Relaxed point defects in Cd2OS (I-42d)

Each is one defect in a periodic cell, named by the atoms that it adds and removes. Nearby atoms may have rearranged, and its site needn't be the most stable one. Unless it was free, the lattice is the bulk crystal's, which may come from another functional.

Mn in place of one Cd atom (Cd23MnO12S12, charge +3, atomic moments summing to 1.9 μB), loosely relaxed in r2SCAN:
48
Lattice="2.7392 -8.2176 -5.4022 2.7392 8.2176 -5.4022 8.2176 -2.7392 5.4022" pbc="T T T"
O 5.489 -2.769 -8.045
Cd 4.082 -3.84 -6.741
Cd 6.813 -1.625 -6.741
Cd 4.073 1.534 -6.704
S 10.829 -0.01 -5.475
O 8.164 -2.729 -5.428
S 5.547 0.054 -5.374
O 2.773 2.705 -5.423
O 8.207 2.746 -5.358
S 5.288 -5.692 -5.257
S 5.428 5.459 -5.33
O 3.026 -7.911 -5.068
Mn 3.895 -6.842 -4.067
Cd 7.13 -4.101 -4.06
Cd 3.825 -1.342 -4.113
Cd 9.194 -1.343 -4.039
Cd 3.781 4.033 -4.001
Cd 12.623 -4.121 -3.942
Cd 7.107 1.451 -3.938
O 2.981 -5.795 -3.098
S 5.277 -8.003 -2.859
O 8.217 -5.486 -2.765
S 5.427 -2.765 -2.757
S 10.946 -2.684 -2.774
O 2.752 0.002 -2.705
O 8.173 0.012 -2.658
S 11.01 2.684 -2.661
S 5.415 2.767 -2.56
Cd 9.538 -9.709 -1.457
Cd 6.832 -6.454 -1.373
Cd 9.591 -4.36 -1.422
Cd 1.468 -1.158 -1.417
Cd 6.823 -1.126 -1.342
Cd 4.132 1.013 -1.341
Cd 9.583 1.042 -1.328
Cd 6.873 4.408 -1.303
Cd 4.19 -4.288 -1.24
O 10.949 -5.468 -0.038
S 8.197 -2.789 -0.019
O 5.483 -0.008 0.047
S 8.327 2.802 -0.012
Cd 9.772 -6.828 1.183
Cd 4.392 -1.383 1.334
Cd 9.873 -1.429 1.289
Cd 6.645 1.404 1.299
Cd 6.606 -4.122 1.416
O 5.47 -2.709 2.718
S 8.291 -0.002 2.664

Mn in place of one Cd atom (Cd23MnO12S12, charge +1, atomic moments summing to 3.7 μB), loosely relaxed in r2SCAN:
48
Lattice="2.7392 -8.2176 -5.4022 2.7392 8.2176 -5.4022 8.2176 -2.7392 5.4022" pbc="T T T"
O 5.505 -2.751 -8.079
Cd 4.106 -3.822 -6.761
Cd 4.165 1.621 -6.754
Cd 6.86 -1.625 -6.74
O 8.188 -2.759 -5.394
S 5.501 0.018 -5.363
S 10.916 -0.025 -5.446
O 2.802 2.725 -5.434
O 8.227 2.726 -5.381
S 5.499 5.429 -5.386
O 2.938 -8.067 -5.272
S 5.25 -5.577 -5.294
Mn 3.654 -6.834 -4.064
Cd 7.055 -4.143 -4.089
Cd 3.801 -1.359 -4.062
Cd 12.667 -4.099 -4.01
Cd 9.255 -1.375 -4.032
Cd 7.115 1.412 -3.988
Cd 3.838 4.074 -4.023
O 2.942 -5.604 -2.872
S 5.28 -8.119 -2.818
O 8.187 -5.487 -2.742
S 5.464 -2.723 -2.72
S 10.99 -2.709 -2.73
O 2.731 0.009 -2.689
O 8.209 0.009 -2.672
S 5.443 2.738 -2.586
Cd 9.641 -9.817 -1.387
Cd 6.793 -6.583 -1.411
Cd 4.167 -4.392 -1.355
Cd 9.568 -4.379 -1.404
Cd 1.422 -1.11 -1.332
Cd 6.812 -1.071 -1.332
Cd 4.035 1.093 -1.276
Cd 9.614 1.073 -1.349
Cd 6.876 4.411 -1.324
O 10.941 -5.462 -0.033
S 8.215 -2.741 -0.024
O 5.447 0.017 0.039
S 8.305 2.785 -0.004
Cd 9.861 -6.858 1.27
Cd 9.899 -1.392 1.301
Cd 6.603 1.404 1.316
Cd 6.592 -4.109 1.362
Cd 4.351 -1.348 1.388
S 8.256 0.01 2.647
S 8.278 -5.494 2.707
O 5.5 -2.709 2.718

Mn in place of one Cd atom (Cd23MnO12S12, charge -1, atomic moments summing to 4 μB), loosely relaxed in r2SCAN:
48
Lattice="2.7392 -8.2176 -5.4022 2.7392 8.2176 -5.4022 8.2176 -2.7392 5.4022" pbc="T T T"
O 5.495 -2.736 -8.092
Cd 6.874 -1.612 -6.77
Cd 4.142 1.651 -6.771
Cd 4.144 -3.832 -6.734
O 8.207 -2.739 -5.414
S 5.477 0.004 -5.383
S 10.925 0.004 -5.428
O 2.77 2.734 -5.42
O 8.209 2.733 -5.412
O 2.811 -8.112 -5.311
S 5.378 -5.539 -5.319
Mn 3.729 -6.839 -4.063
Cd 7.104 -4.127 -4.092
Cd 12.644 -4.076 -4.024
Cd 3.807 -1.373 -4.039
Cd 9.281 -1.372 -4.046
Cd 7.121 1.391 -4.032
Cd 3.832 4.099 -4.042
S 5.387 -8.154 -2.802
O 2.8 -5.576 -2.81
O 8.207 -5.48 -2.727
S 5.478 -2.744 -2.704
S 10.951 -2.731 -2.697
O 2.735 0.007 -2.685
O 8.213 0.011 -2.693
S 5.468 2.741 -2.648
Cd 6.808 -6.574 -1.405
Cd 4.102 -4.427 -1.393
Cd 9.574 -4.41 -1.362
Cd 9.603 1.086 -1.356
Cd 9.617 -9.856 -1.343
Cd 1.381 -1.056 -1.301
Cd 6.838 -1.08 -1.346
Cd 4.07 1.104 -1.3
Cd 6.874 4.409 -1.34
O 10.959 -5.482 -0.009
S 2.757 -2.764 -0.006
S 8.22 -2.741 -0.006
O 5.474 0.005 0.011
S 8.266 2.766 0.005
Cd 9.873 -6.867 1.325
Cd 6.568 -4.121 1.348
Cd 9.891 -1.374 1.333
Cd 6.587 1.38 1.336
Cd 4.381 -1.354 1.376
S 8.259 -5.466 2.715
O 5.502 -2.724 2.706
S 8.24 0.008 2.69

Mn in place of one Cd atom (Cd23MnO12S12, atomic moments summing to 4.6 μB), loosely relaxed in r2SCAN:
48
Lattice="2.7392 -8.2176 -5.4022 2.7392 8.2176 -5.4022 8.2176 -2.7392 5.4022" pbc="T T T"
O 5.497 -2.739 -8.089
Cd 6.877 -1.611 -6.769
Cd 4.134 1.649 -6.77
Cd 4.141 -3.837 -6.733
O 8.211 -2.737 -5.41
S 5.478 0.003 -5.387
S 10.922 0.003 -5.429
O 2.767 2.737 -5.415
O 8.213 2.734 -5.41
O 2.809 -8.117 -5.314
S 5.381 -5.536 -5.319
Mn 3.728 -6.842 -4.054
Cd 7.103 -4.128 -4.093
Cd 12.644 -4.081 -4.023
Cd 3.81 -1.368 -4.04
Cd 9.286 -1.367 -4.043
Cd 7.119 1.386 -4.036
Cd 3.839 4.102 -4.042
S 5.393 -8.166 -2.803
O 2.795 -5.57 -2.801
O 8.208 -5.478 -2.722
S 5.479 -2.741 -2.71
S 10.95 -2.731 -2.702
O 2.735 0.009 -2.683
O 8.215 0.013 -2.688
S 5.469 2.74 -2.653
Cd 6.805 -6.581 -1.409
Cd 4.109 -4.424 -1.396
Cd 9.578 -4.405 -1.361
Cd 9.606 1.095 -1.354
Cd 9.619 -9.852 -1.341
Cd 1.378 -1.061 -1.303
Cd 6.833 -1.081 -1.349
Cd 4.069 1.11 -1.299
Cd 6.87 4.403 -1.342
O 10.958 -5.48 -0.005
S 2.76 -2.766 -0.01
S 8.218 -2.74 -0.008
O 5.475 0.008 0.013
S 8.263 2.766 0.009
Cd 9.869 -6.871 1.322
Cd 6.571 -4.117 1.347
Cd 9.883 -1.376 1.334
Cd 6.588 1.383 1.338
Cd 4.38 -1.362 1.369
S 8.256 -5.464 2.708
O 5.501 -2.725 2.709
S 8.238 0.01 2.689

Mn in place of one Cd atom (Cd23MnO12S12, charge +2, atomic moments summing to 2.9 μB), loosely relaxed in r2SCAN:
48
Lattice="2.7392 -8.2176 -5.4022 2.7392 8.2176 -5.4022 8.2176 -2.7392 5.4022" pbc="T T T"
O 5.491 -2.771 -8.046
Cd 4.14 1.62 -6.776
Cd 4.087 -3.833 -6.734
Cd 6.817 -1.609 -6.739
S 10.88 -0.017 -5.48
O 8.176 -2.72 -5.425
S 5.506 0.059 -5.376
O 2.799 2.712 -5.439
O 8.197 2.742 -5.398
S 5.464 5.42 -5.37
O 2.983 -8.06 -5.192
S 5.274 -5.646 -5.217
Mn 3.751 -6.85 -4.066
Cd 7.113 -4.089 -4.057
Cd 3.807 -1.337 -4.075
Cd 12.656 -4.115 -3.987
Cd 9.234 -1.341 -4.04
Cd 7.093 1.455 -3.969
Cd 3.809 4.049 -4.01
O 2.975 -5.627 -2.964
S 5.269 -8.05 -2.895
S 10.976 -2.69 -2.763
O 8.209 -5.474 -2.749
S 5.46 -2.716 -2.737
O 2.727 0.002 -2.678
O 8.19 0.032 -2.681
S 5.41 2.743 -2.546
Cd 9.618 -9.821 -1.386
Cd 6.81 -6.512 -1.399
Cd 4.141 -4.368 -1.369
Cd 9.583 -4.354 -1.402
Cd 1.405 -1.124 -1.345
Cd 6.824 -1.072 -1.342
Cd 4.066 1.031 -1.279
Cd 9.605 1.059 -1.346
Cd 6.88 4.4 -1.302
O 10.947 -5.456 -0.03
S 8.203 -2.746 -0.024
S 8.311 2.772 0.009
O 5.472 0.001 0.063
Cd 9.831 -6.855 1.236
Cd 4.394 -1.412 1.34
Cd 9.898 -1.411 1.291
Cd 6.633 1.383 1.344
Cd 6.595 -4.129 1.36
S 8.272 -5.515 2.704
O 5.499 -2.728 2.727
S 8.289 -0.02 2.678

Mn in place of one Cd atom (Cd23MnO12S12, charge +3, atomic moments summing to 2 μB), loosely relaxed in HSE06:
48
Lattice="2.7392 -8.2176 -5.4022 2.7392 8.2176 -5.4022 8.2176 -2.7392 5.4022" pbc="T T T"
O 5.488 -2.771 -8.033
Cd 4.07 -3.849 -6.75
Cd 6.804 -1.626 -6.727
Cd 4.048 1.515 -6.682
S 10.826 0.002 -5.475
O 8.167 -2.724 -5.421
S 5.542 0.051 -5.37
O 2.761 2.709 -5.41
O 8.22 2.751 -5.347
S 5.431 5.46 -5.32
S 5.293 -5.709 -5.247
O 3.024 -7.918 -5.075
Mn 3.861 -6.848 -4.071
Cd 3.836 -1.352 -4.119
Cd 7.138 -4.095 -4.047
Cd 9.203 -1.332 -4.04
Cd 3.787 4.035 -3.997
Cd 12.603 -4.136 -3.926
Cd 7.097 1.451 -3.94
O 2.977 -5.796 -3.104
S 5.284 -7.991 -2.875
O 8.221 -5.484 -2.761
S 5.437 -2.761 -2.759
S 10.939 -2.682 -2.775
O 2.763 -0.007 -2.716
O 8.176 0.019 -2.661
S 11.011 2.679 -2.664
S 5.42 2.769 -2.566
Cd 9.516 -9.683 -1.472
Cd 6.838 -6.446 -1.367
Cd 9.59 -4.35 -1.419
Cd 1.498 -1.186 -1.436
Cd 4.141 1.005 -1.354
Cd 6.834 -1.135 -1.349
Cd 9.581 1.052 -1.327
Cd 6.871 4.405 -1.3
Cd 4.222 -4.258 -1.213
O 10.952 -5.468 -0.048
S 8.196 -2.786 -0.016
O 5.489 -0.014 0.032
S 8.317 2.8 -0.008
Cd 9.761 -6.814 1.163
Cd 4.405 -1.391 1.313
Cd 9.862 -1.432 1.296
Cd 6.639 1.4 1.296
Cd 6.619 -4.118 1.428
O 5.464 -2.705 2.718
S 8.284 -0.003 2.657

Mn in place of one Cd atom (Cd23MnO12S12, charge +2, atomic moments summing to 3 μB), relaxed in HSE06:
48
Lattice="2.7392 -8.2176 -5.4022 2.7392 8.2176 -5.4022 8.2176 -2.7392 5.4022" pbc="T T T"
O 5.49 -2.772 -8.039
Cd 4.121 1.6 -6.754
Cd 4.072 -3.842 -6.746
Cd 6.808 -1.611 -6.727
S 10.877 -0.011 -5.487
O 8.182 -2.716 -5.42
S 5.505 0.05 -5.382
O 2.788 2.722 -5.427
O 8.21 2.743 -5.386
S 5.467 5.426 -5.371
O 2.973 -8.07 -5.208
S 5.275 -5.672 -5.212
Mn 3.699 -6.845 -4.061
Cd 7.113 -4.086 -4.052
Cd 3.82 -1.346 -4.08
Cd 12.638 -4.128 -3.98
Cd 9.249 -1.334 -4.037
Cd 7.09 1.445 -3.975
Cd 3.821 4.057 -4.01
S 5.273 -8.022 -2.897
O 2.962 -5.615 -2.94
S 10.98 -2.701 -2.762
O 8.21 -5.469 -2.747
S 5.465 -2.728 -2.74
O 2.739 -0.001 -2.69
O 8.192 0.033 -2.679
S 5.417 2.741 -2.558
Cd 9.608 -9.799 -1.397
Cd 6.825 -6.504 -1.385
Cd 4.161 -4.358 -1.354
Cd 9.586 -4.343 -1.402
Cd 1.429 -1.137 -1.356
Cd 6.832 -1.09 -1.348
Cd 4.084 1.025 -1.297
Cd 9.602 1.073 -1.343
Cd 6.876 4.392 -1.302
O 10.952 -5.455 -0.037
S 8.2 -2.746 -0.023
S 8.292 2.775 0.014
O 5.482 -0.003 0.05
Cd 9.82 -6.843 1.222
Cd 4.399 -1.412 1.325
Cd 9.89 -1.413 1.292
Cd 6.63 1.384 1.344
Cd 6.607 -4.119 1.367
S 8.279 -5.515 2.707
O 5.489 -2.723 2.728
S 8.289 -0.024 2.677

Mn in place of one Cd atom (Cd23MnO12S12, charge +1, atomic moments summing to 3.8 μB), relaxed in HSE06:
48
Lattice="2.7392 -8.2176 -5.4022 2.7392 8.2176 -5.4022 8.2176 -2.7392 5.4022" pbc="T T T"
O 5.502 -2.748 -8.075
Cd 4.099 -3.829 -6.767
Cd 6.853 -1.621 -6.732
Cd 4.156 1.607 -6.744
O 8.193 -2.751 -5.39
S 5.49 0.018 -5.361
S 10.913 -0.022 -5.433
O 2.799 2.726 -5.426
O 8.236 2.727 -5.383
S 5.489 5.428 -5.383
O 2.945 -8.075 -5.277
S 5.247 -5.572 -5.295
Mn 3.636 -6.834 -4.059
Cd 7.052 -4.138 -4.09
Cd 3.809 -1.357 -4.06
Cd 12.658 -4.106 -4.011
Cd 9.266 -1.371 -4.025
Cd 7.111 1.41 -3.999
Cd 3.844 4.074 -4.016
O 2.936 -5.597 -2.864
S 5.291 -8.125 -2.818
O 8.184 -5.479 -2.741
S 5.473 -2.729 -2.727
S 10.996 -2.721 -2.731
O 2.736 0.015 -2.691
O 8.209 0.016 -2.674
S 5.459 2.73 -2.599
Cd 9.635 -9.806 -1.386
Cd 6.803 -6.59 -1.407
Cd 4.177 -4.382 -1.351
Cd 9.565 -4.373 -1.399
Cd 1.435 -1.121 -1.341
Cd 6.814 -1.079 -1.34
Cd 4.042 1.1 -1.278
Cd 9.614 1.076 -1.346
Cd 6.874 4.405 -1.322
O 10.949 -5.456 -0.035
S 8.204 -2.736 -0.026
O 5.457 0.017 0.032
S 8.29 2.78 0.002
Cd 9.854 -6.848 1.259
Cd 9.888 -1.394 1.301
Cd 6.601 1.404 1.322
Cd 6.597 -4.106 1.363
Cd 4.354 -1.351 1.375
S 8.259 0.003 2.639
S 8.281 -5.501 2.706
O 5.497 -2.707 2.722

Mn in place of one Cd atom (Cd23MnO12S12, atomic moments summing to 4.6 μB), loosely relaxed in HSE06:
48
Lattice="2.7392 -8.2176 -5.4022 2.7392 8.2176 -5.4022 8.2176 -2.7392 5.4022" pbc="T T T"
O 5.492 -2.734 -8.09
Cd 6.872 -1.611 -6.762
Cd 4.125 1.637 -6.768
Cd 4.135 -3.84 -6.739
O 2.743 -2.735 -5.408
O 8.219 -2.73 -5.406
S 5.466 0.004 -5.391
S 10.918 0.005 -5.422
O 2.768 2.739 -5.41
S 5.484 5.453 -5.417
O 2.796 -8.131 -5.325
S 5.392 -5.524 -5.329
Cd 7.104 -4.12 -4.091
Mn 3.726 -6.844 -4.047
Cd 12.63 -4.087 -4.03
Cd 3.816 -1.367 -4.036
Cd 9.297 -1.365 -4.036
Cd 7.115 1.385 -4.046
Cd 3.844 4.105 -4.038
S 5.417 -8.178 -2.792
O 2.777 -5.554 -2.785
O 8.208 -5.473 -2.72
S 5.486 -2.746 -2.71
S 10.958 -2.744 -2.702
O 2.734 0.014 -2.684
O 8.215 0.021 -2.69
S 5.483 2.734 -2.663
Cd 6.814 -6.584 -1.403
Cd 4.112 -4.417 -1.391
Cd 9.575 -4.396 -1.356
Cd 6.837 -1.086 -1.353
Cd 9.612 -9.846 -1.34
Cd 1.378 -1.069 -1.31
Cd 4.078 1.112 -1.304
Cd 9.604 1.099 -1.348
Cd 6.867 4.397 -1.342
O 5.481 -5.481 -0.006
S 8.207 -2.734 -0.01
O 5.485 0.009 0.01
S 8.246 2.763 0.007
Cd 9.862 -6.866 1.316
Cd 6.581 -4.115 1.35
Cd 9.876 -1.377 1.329
Cd 6.592 1.381 1.346
Cd 4.381 -1.367 1.355
S 8.26 -5.477 2.71
O 5.498 -2.725 2.71
S 8.245 -0.002 2.69
